Relaxed surfaces of GeInAgS4 (I-4)

Miller indices refer to the conventional cell with roughly a = 5.5 Å, c = 10.6 Å. A slab's termination, or an adsorbate's site, needn't be the most stable one. Unless it was free, the lattice is the bulk crystal's, which may come from another functional.

A (001) slab (6 Ag, 6 Ge, 6 In and 24 S atoms), relaxed in r2SCAN with the first 24 atoms held:
42
Lattice="5.3321 0 0 0 10.6642 0 0 0 31.9005" pbc="T T F"
S 3.769 1.336 11.534
S 1.563 3.996 11.534
S 3.769 6.668 11.534
S 1.563 9.328 11.534
Ag 0 2.666 13.033
Ag 0 7.998 13.033
S 1.33 1.103 14.533
S 4.002 4.229 14.533
S 1.33 6.435 14.533
S 4.002 9.561 14.533
Ge 0 0 15.95
In 2.666 2.666 15.95
Ge 0 5.332 15.95
In 2.666 7.998 15.95
S 4.229 1.33 17.368
S 1.103 4.002 17.368
S 4.229 6.662 17.368
S 1.103 9.334 17.368
Ag 2.666 0 18.867
Ag 2.666 5.332 18.867
S 1.336 1.563 20.366
S 3.996 3.769 20.366
S 1.336 6.895 20.366
S 3.996 9.101 20.366
Ag 2.666 0 8.12
S 1.197 1.715 8.7
S 3.889 3.874 8.668
S 1.443 6.79 8.668
S 4.135 8.949 8.7
In 0 0 10.147
Ge 2.702 2.739 10.112
In 0 5.332 10.069
Ge 2.63 7.925 10.112
In 5.281 0.101 21.789
Ge 2.666 2.666 21.826
In 0.051 5.231 21.789
Ge 2.666 7.998 21.757
S 3.861 1.462 23.243
S 1.47 3.869 23.243
S 3.624 6.518 23.192
S 1.709 9.478 23.192
Ag 0 7.998 23.768

A (001) slab (3 Ag, 3 Ge, 3 In and 12 S atoms), relaxed in r2SCAN with the first 10 atoms held:
21
Lattice="5.3321 0 0 0 5.3321 0 0 0 30.4011" pbc="T T F"
Ag 0 2.666 11.534
S 3.769 1.336 13.033
S 1.563 3.996 13.033
In 0 0 14.451
Ge 2.666 2.666 14.451
S 1.336 1.563 15.868
S 3.996 3.769 15.868
Ag 2.666 0 17.368
S 4.229 1.33 18.867
S 1.103 4.002 18.867
S 4.161 1.243 7.271
S 1.171 4.09 7.271
In 2.666 2.666 8.632
Ge 0 0 8.67
S 1.341 1.102 10.115
S 3.992 4.23 10.115
In 2.666 2.666 20.239
Ge 0 0 20.281
S 1.476 0.994 21.759
S 3.856 4.338 21.759
Ag 0 2.666 22.381

A (105) slab (5 Ag, 5 Ge, 5 In and 20 S atoms), relaxed in r2SCAN with the first 14 atoms held:
35
Lattice="5.3321 0 0 -2.6661 14.5508 0 0 0 25.4565" pbc="T T F"
S 1.103 4.027 10.772
Ge 2.666 14.343 11.078
S -1.336 9.901 11.475
Ag 2.666 5.847 11.613
S 4.229 1.579 11.844
In 0 11.901 12.147
S 1.336 7.88 12.36
S -1.563 13.693 12.91
Ge 2.666 9.458 13.216
S 3.996 5.016 13.613
Ag 2.666 0.962 13.75
S 1.563 11.245 13.981
In 0 7.016 14.285
S 1.336 2.995 14.497
S 1.192 5.299 7.199
S 1.672 9.355 7.614
S 3.829 3.286 8.027
Ag -0.01 1.491 8.161
In 2.387 7.234 8.192
Ge -0.013 4.775 8.94
S 1.471 0.133 9.359
Ag 2.483 10.345 9.605
S -1.065 6.581 9.729
In 2.675 2.272 10.037
S 1.415 12.708 10.227
S -1.549 8.845 15.037
Ge 2.627 4.638 15.377
Ag -0.286 10.961 15.629
S 4.04 0.136 15.749
S 1.444 6.326 16.142
In -0.097 2.319 16.429
Ge -0.335 14.362 17.084
S 3.768 4.095 17.184
S -1.094 12.434 17.342
S 1.421 1.406 18.2

A (103) slab (4 Ag, 4 Ge, 4 In and 16 S atoms), relaxed in r2SCAN with the first 12 atoms held:
28
Lattice="5.3321 0 0 -2.6661 9.8995 0 0 0 25.9826" pbc="T T F"
In 2.666 4.721 10.566
S 1.103 6.636 10.924
Ag 2.666 8.594 11.352
S 4.002 0.841 11.642
Ge 0 2.567 12.137
S -1.103 4.477 12.498
S -1.336 8.214 13.484
In 2.666 0.413 13.708
S 1.103 2.328 14.066
Ag 2.666 4.286 14.494
S 1.336 6.432 14.784
Ge 2.666 8.159 15.279
S 4.276 1.162 6.805
S 1.218 6.94 7.183
In 2.334 9.066 7.715
Ag -0.212 2.632 8.452
S -1.299 5.023 8.543
Ge -0.03 6.811 8.966
S -1.082 8.771 9.333
S 1.344 2.605 10.378
S 4.257 0.187 15.644
S 4.049 3.833 16.623
In -0.047 6.051 16.819
S -1.587 7.938 17.243
Ag 2.423 0.201 17.297
Ge 2.372 3.794 18.029
S 1.612 1.977 18.712
S 1.453 5.606 18.763
